Relaxed crystal structures

Ir7Sn4B3 (P63/m), relaxed in r2SCAN:
{"group": "P6_3/m", "cell": {"a": 9.301, "c": 5.653}, "sites": [["Ir", "2b", 0, 0, 0], ["Ir", "12i", 0.1242, 0.3552, 0.0009], ["Sn", "2c", "1/3", "2/3", 0.25], ["Sn", "6h", 0.5017, 0.0916, 0.25], ["B", "6h", 0.0371, 0.8268, 0.25]]}

VIr3 (Pm-3m), relaxed in PBEsol:
{"group": "Pm-3m", "cell": {"a": 3.794}, "sites": [["V", "1a", 0, 0, 0], ["Ir", "3c", 0, 0.5, 0.5]]}
